Relaxed structures: W(110) on NaF(001) (rock salt structure)

The metal film is strained to fit the substrate, and the learned potential PET-MAD placed it. DFT then relaxed the substrate's upper half and the film's two nearest planes, with the rest of the film rigid.

The substrate's slab alone (16 F and 16 Na atoms), relaxed in r2SCAN+rVV10:
32
Lattice="3.2319 3.2319 0 -6.4639 6.4639 0 0 0 27.8163" pbc="T T F"
Na 0.001 3.228 5.533
F -1.614 4.845 5.5
F 1.618 4.845 5.5
Na -3.231 6.46 5.533
Na 0.001 6.46 5.533
F -4.846 8.077 5.5
F -1.614 8.077 5.5
Na -3.231 9.692 5.533
F 0 0 7.819
Na -1.616 1.616 7.819
Na 1.616 1.616 7.819
F -3.232 3.232 7.819
F 0 3.232 7.819
Na -4.848 4.848 7.819
Na -1.616 4.848 7.819
F -3.232 6.464 7.819
Na 0 0 10.105
F -1.616 1.616 10.105
F 1.616 1.616 10.105
Na -3.232 3.232 10.105
Na 0 3.232 10.105
F -4.848 4.848 10.105
F -1.616 4.848 10.105
Na -3.232 6.464 10.105
F 0 0.001 12.426
Na -1.616 1.617 12.388
Na 1.616 1.617 12.388
F -3.232 3.233 12.426
F 0 3.233 12.426
Na -4.848 4.849 12.388
Na -1.616 4.849 12.388
F -3.232 6.465 12.426

The strained film alone (24 W atoms), relaxed in r2SCAN+rVV10:
24
Lattice="3.2319 3.2319 0 -6.4639 6.4639 0 0 0 27.8163" pbc="T T F"
W 1.001 1.04 14.609
W -1.154 3.194 14.609
W 1.539 3.733 14.609
W -3.309 5.349 14.609
W -0.615 5.888 14.609
W -2.77 8.042 14.609
W -0.075 2.115 16.782
W 2.619 2.654 16.782
W -2.229 4.27 16.782
W 0.464 4.809 16.782
W -4.384 6.425 16.782
W -1.691 6.963 16.782
W 1.003 1.039 19.036
W -1.152 3.193 19.036
W 1.542 3.732 19.036
W -3.306 5.348 19.036
W -0.613 5.886 19.036
W -2.768 8.041 19.036
W -0.074 2.116 21.272
W 2.619 2.655 21.272
W -2.229 4.27 21.272
W 0.464 4.809 21.272
W -4.383 6.425 21.272
W -1.69 6.964 21.272
